Relaxed structures: Fm-3m YP(100) on I4/mmm KAgO(110)

7 cells of YP(100) on 3 of KAgO(110), with [001] along [001]; the film is strained by +4.5% and −4.7% in the plane and +0.3% along its normal. The learned potential PET-MAD placed the film on the substrate, for up to three pairs of terminations. DFT then relaxed up to 6 Å on each side of the interface, with the rest of the substrate held and the rest of the film rigid, and the same atoms of each slab alone.

The interface (36 Ag, 36 K, 36 O, 35 P and 35 Y atoms), relaxed in r2SCAN+rVV10:
178
Lattice="5.4058 0 0 -2.7029 20.7314 0 0 0 46.08" pbc="T T F"
K 0.003 2.284 7.029
K 2.707 4.626 7.032
K 2.706 9.194 7.029
K 0.004 11.537 7.032
K 0.003 16.105 7.029
K 2.707 18.447 7.032
Ag 2.704 -0.001 7.303
O 2.706 2.049 7.313
O 0.004 4.86 7.309
Ag 0.001 6.909 7.303
O 0.003 8.96 7.313
O 2.707 11.771 7.309
Ag 2.704 13.819 7.303
O 2.706 15.87 7.313
O 0.004 18.681 7.309
Ag 2.705 2.085 9.36
Ag 0.003 4.83 9.358
Ag 0.002 8.995 9.36
Ag 2.705 11.74 9.358
Ag 2.705 15.906 9.36
Ag 0.003 18.651 9.358
Ag 2.703 0 11.425
O 2.703 2.047 11.405
O 0 4.864 11.405
Ag 0 6.91 11.425
O 0 8.957 11.405
O 2.703 11.774 11.405
Ag 2.703 13.821 11.425
O 2.703 15.868 11.405
O 0 18.684 11.405
K 0 2.214 11.572
K 2.703 4.697 11.572
K 2.703 9.124 11.572
K 0 11.607 11.572
K 0 16.035 11.572
K 2.703 18.518 11.572
K 2.703 2.214 14.055
K 0 4.697 14.055
K 0 9.124 14.055
K 2.703 11.607 14.055
K 2.703 16.035 14.055
K 0 18.518 14.055
Ag 0 0 14.202
O 0 2.047 14.222
O 2.703 4.864 14.222
Ag 2.703 6.91 14.202
O 2.703 8.957 14.222
O 0 11.774 14.222
Ag 0 13.821 14.202
O 0 15.868 14.222
O 2.703 18.684 14.222
Ag 0 2.067 16.269
Ag 2.703 4.843 16.269
Ag 2.703 8.977 16.269
Ag 0 11.754 16.269
Ag 0 15.888 16.269
Ag 2.703 18.664 16.269
Ag 0 0 18.336
O 0 2.047 18.316
O 2.703 4.864 18.316
Ag 2.703 6.91 18.336
O 2.703 8.957 18.316
O 0 11.774 18.316
Ag 0 13.821 18.336
O 0 15.868 18.316
O 2.703 18.684 18.316
K 2.703 2.214 18.482
K 0 4.697 18.482
K 0 9.124 18.482
K 2.703 11.607 18.482
K 2.703 16.035 18.482
K 0 18.518 18.482
K 0.129 2.229 20.934
K 2.941 4.616 20.93
K 2.942 9.2 20.931
K 0.138 11.587 20.928
K -0.357 16.041 20.915
K 2.342 18.511 20.916
Ag 0.231 6.909 21.111
Ag 2.523 13.9 21.12
Ag -0.188 20.652 21.125
O 0.232 4.866 21.178
O 0.234 8.95 21.182
O 2.309 15.92 21.174
O -0.398 18.632 21.17
O 2.824 1.944 21.293
O 2.833 11.876 21.267
Ag 0.724 5.001 23.193
Ag 0.722 8.811 23.198
Ag 3.326 12.321 23.235
Ag 1.882 15.914 23.199
Ag -0.825 18.627 23.195
Ag 3.326 1.467 23.255
K 0.67 2.151 24.591
K 0.681 11.663 24.595
K 3.621 4.474 24.782
K 3.621 9.386 24.789
K -0.974 15.775 24.77
K 1.72 18.783 24.777
O 3.857 1.137 25.192
O 1.059 4.598 25.199
O 1.058 9.213 25.205
O -1.576 12.583 25.192
O 1.533 16.076 25.222
O -1.17 18.446 25.217
Ag 1.046 6.907 25.388
Ag 2.034 13.99 25.577
Ag -0.719 20.54 25.601
Y 3.97 1.098 27.456
Y 1.2 4.111 27.534
Y 1.199 9.681 27.538
Y -1.441 12.673 27.465
P 1.255 1.146 27.589
P 1.25 12.66 27.584
Y 1.314 15.95 27.57
Y -1.388 18.547 27.571
P 3.914 4.053 27.711
P 3.912 9.731 27.722
P -1.39 15.686 27.727
P 1.314 18.819 27.733
P 1.244 6.896 27.855
Y 3.939 6.894 27.966
Y 1.267 0.965 30.452
P 3.969 0.991 30.465
P 1.246 3.932 30.493
Y 3.952 3.877 30.518
P 1.246 9.85 30.496
Y 3.952 9.904 30.523
P -1.439 12.789 30.465
Y 1.266 12.816 30.452
Y -1.426 15.756 30.499
P 1.279 15.77 30.491
P -1.423 18.741 30.49
Y 1.278 18.754 30.499
Y 1.248 6.891 30.616
P 3.951 6.89 30.602
P 1.262 0.967 33.348
Y 3.965 0.967 33.348
Y 1.262 3.928 33.348
P 3.965 3.928 33.348
P 1.262 6.89 33.348
Y 3.965 6.89 33.348
Y 1.262 9.852 33.348
P 3.965 9.852 33.348
Y -1.441 12.813 33.348
P 1.262 12.813 33.348
P -1.441 15.775 33.348
Y 1.262 15.775 33.348
Y -1.441 18.736 33.348
P 1.262 18.736 33.348
Y 1.262 0.969 36.196
P 3.964 0.967 36.167
P 1.261 3.929 36.167
Y 3.965 3.93 36.196
Y 1.262 6.892 36.196
P 3.964 6.891 36.167
P 1.261 9.852 36.167
Y 3.965 9.854 36.196
P -1.442 12.814 36.167
Y 1.262 12.815 36.196
Y -1.441 15.777 36.196
P 1.261 15.775 36.167
P -1.442 18.737 36.167
Y 1.262 18.738 36.196
Y 3.966 0.967 38.921
Y 1.263 3.929 38.921
Y 3.966 6.891 38.921
Y 1.263 9.852 38.921
Y -1.44 12.814 38.921
Y 1.263 15.775 38.921
Y -1.44 18.737 38.921
P 1.264 0.969 39.05
P 3.967 3.93 39.05
P 1.264 6.892 39.05
P 3.967 9.854 39.05
P 1.264 12.815 39.05
P -1.439 15.777 39.05
P 1.264 18.738 39.05

The strained slab of Fm-3m YP(100) alone (35 P and 35 Y atoms), relaxed in r2SCAN+rVV10:
70
Lattice="5.4058 0 0 -2.7029 20.7314 0 0 0 25.6" pbc="T T F"
P 1.269 0.969 7.097
P 3.972 3.93 7.097
P 1.269 6.892 7.097
P 3.972 9.854 7.097
P 1.269 12.815 7.097
P -1.434 15.777 7.097
P 1.269 18.738 7.097
Y 3.971 0.967 7.226
Y 1.268 3.928 7.226
Y 3.971 6.89 7.226
Y 1.268 9.851 7.226
Y -1.435 12.813 7.226
Y 1.268 15.775 7.226
Y -1.435 18.736 7.226
Y 1.267 0.966 9.952
P 3.969 0.969 9.98
P 1.266 3.93 9.98
Y 3.97 3.927 9.952
Y 1.267 6.889 9.952
P 3.969 6.892 9.98
P 1.266 9.854 9.98
Y 3.97 9.851 9.952
P -1.437 12.815 9.98
Y 1.267 12.812 9.952
Y -1.436 15.774 9.952
P 1.266 15.777 9.98
P -1.437 18.738 9.98
Y 1.267 18.736 9.952
P 1.267 0.967 12.801
Y 3.97 0.967 12.801
Y 1.267 3.929 12.801
P 3.97 3.929 12.801
P 1.267 6.89 12.801
Y 3.97 6.89 12.801
Y 1.267 9.852 12.801
P 3.97 9.852 12.801
Y -1.436 12.813 12.801
P 1.267 12.813 12.801
P -1.436 15.775 12.801
Y 1.267 15.775 12.801
Y -1.436 18.737 12.801
P 1.267 18.737 12.801
Y 1.267 0.969 15.648
P 3.969 0.967 15.62
P 1.266 3.929 15.62
Y 3.97 3.931 15.648
Y 1.267 6.892 15.648
P 3.969 6.891 15.62
P 1.266 9.852 15.62
Y 3.97 9.854 15.648
P -1.437 12.814 15.62
Y 1.267 12.815 15.648
Y -1.436 15.777 15.648
P 1.266 15.775 15.62
P -1.437 18.737 15.62
Y 1.267 18.739 15.648
Y 3.971 0.967 18.374
Y 1.268 3.929 18.374
Y 3.971 6.891 18.374
Y 1.268 9.852 18.374
Y -1.434 12.814 18.374
Y 1.268 15.776 18.374
Y -1.434 18.737 18.374
P 1.269 0.969 18.503
P 3.972 3.931 18.503
P 1.269 6.892 18.503
P 3.972 9.854 18.503
P 1.269 12.815 18.503
P -1.433 15.777 18.503
P 1.269 18.739 18.503
